Relaxed structures: RaO

In RaO, every Ra atom was replaced by Ca, Sr, Cd or Ba. Each began in the structure of RaO, and the atoms and the lattice relaxed within its symmetry.

RaO (P63/mmc), relaxed in r2SCAN (VASP):
{"group": "P6_3/mmc", "cell": {"a": 3.923, "c": 6.813}, "sites": [["O", "2a", 0, 0, 0], ["Ra", "2c", "1/3", "2/3", 0.25]]}

RaO (P63/mmc), relaxed in MS0 (VASP):
{"group": "P6_3/mmc", "cell": {"a": 3.901, "c": 6.757}, "sites": [["O", "2a", 0, 0, 0], ["Ra", "2c", "1/3", "2/3", 0.25]]}

CaO (P63/mmc), relaxed in r2SCAN (VASP):
{"group": "P6_3/mmc", "cell": {"a": 3.318, "c": 5.821}, "sites": [["Ca", "2c", "1/3", "2/3", 0.25], ["O", "2a", 0, 0, 0]]}

CaO (P63/mmc), relaxed in PBEsol (VASP):
{"group": "P6_3/mmc", "cell": {"a": 3.295, "c": 5.775}, "sites": [["Ca", "2c", "1/3", "2/3", 0.25], ["O", "2a", 0, 0, 0]]}

CaO (P63/mmc), relaxed in MS0 (VASP):
{"group": "P6_3/mmc", "cell": {"a": 3.336, "c": 5.839}, "sites": [["Ca", "2c", "1/3", "2/3", 0.25], ["O", "2a", 0, 0, 0]]}

SrO (P63/mmc), relaxed in r2SCAN (VASP):
{"group": "P6_3/mmc", "cell": {"a": 3.555, "c": 6.219}, "sites": [["O", "2a", 0, 0, 0], ["Sr", "2c", "1/3", "2/3", 0.25]]}

SrO (P63/mmc), relaxed in MS0 (VASP):
{"group": "P6_3/mmc", "cell": {"a": 3.566, "c": 6.224}, "sites": [["O", "2a", 0, 0, 0], ["Sr", "2c", "1/3", "2/3", 0.25]]}

CdO (P63/mmc), relaxed in r2SCAN (VASP):
{"group": "P6_3/mmc", "cell": {"a": 3.244, "c": 5.774}, "sites": [["Cd", "2c", "1/3", "2/3", 0.25], ["O", "2a", 0, 0, 0]]}

CdO (P63/mmc), relaxed in PBEsol (VASP):
{"group": "P6_3/mmc", "cell": {"a": 3.231, "c": 5.753}, "sites": [["Cd", "2c", "1/3", "2/3", 0.25], ["O", "2a", 0, 0, 0]]}

CdO (P63/mmc), relaxed in MS0 (VASP):
{"group": "P6_3/mmc", "cell": {"a": 3.259, "c": 5.784}, "sites": [["Cd", "2c", "1/3", "2/3", 0.25], ["O", "2a", 0, 0, 0]]}

BaO (P63/mmc), relaxed in r2SCAN (VASP):
{"group": "P6_3/mmc", "cell": {"a": 3.785, "c": 6.615}, "sites": [["Ba", "2c", "1/3", "2/3", 0.25], ["O", "2a", 0, 0, 0]]}

BaO (P63/mmc), relaxed in MS0 (VASP):
{"group": "P6_3/mmc", "cell": {"a": 3.787, "c": 6.596}, "sites": [["Ba", "2c", "1/3", "2/3", 0.25], ["O", "2a", 0, 0, 0]]}

BaO (P63/mmc), held on the lattice of RaO, relaxed in r2SCAN (VASP):
{"group": "P6_3/mmc", "cell": {"a": 3.923, "c": 6.813}, "sites": [["Ba", "2c", "1/3", "2/3", 0.25], ["O", "2a", 0, 0, 0]]}

BaO (P63/mmc), held on the lattice of RaO, relaxed in PBEsol (VASP):
{"group": "P6_3/mmc", "cell": {"a": 3.878, "c": 6.728}, "sites": [["Ba", "2c", "1/3", "2/3", 0.25], ["O", "2a", 0, 0, 0]]}

BaO (P63/mmc), held on the lattice of RaO, relaxed in MS0 (VASP):
{"group": "P6_3/mmc", "cell": {"a": 3.902, "c": 6.757}, "sites": [["Ba", "2c", "1/3", "2/3", 0.25], ["O", "2a", 0, 0, 0]]}
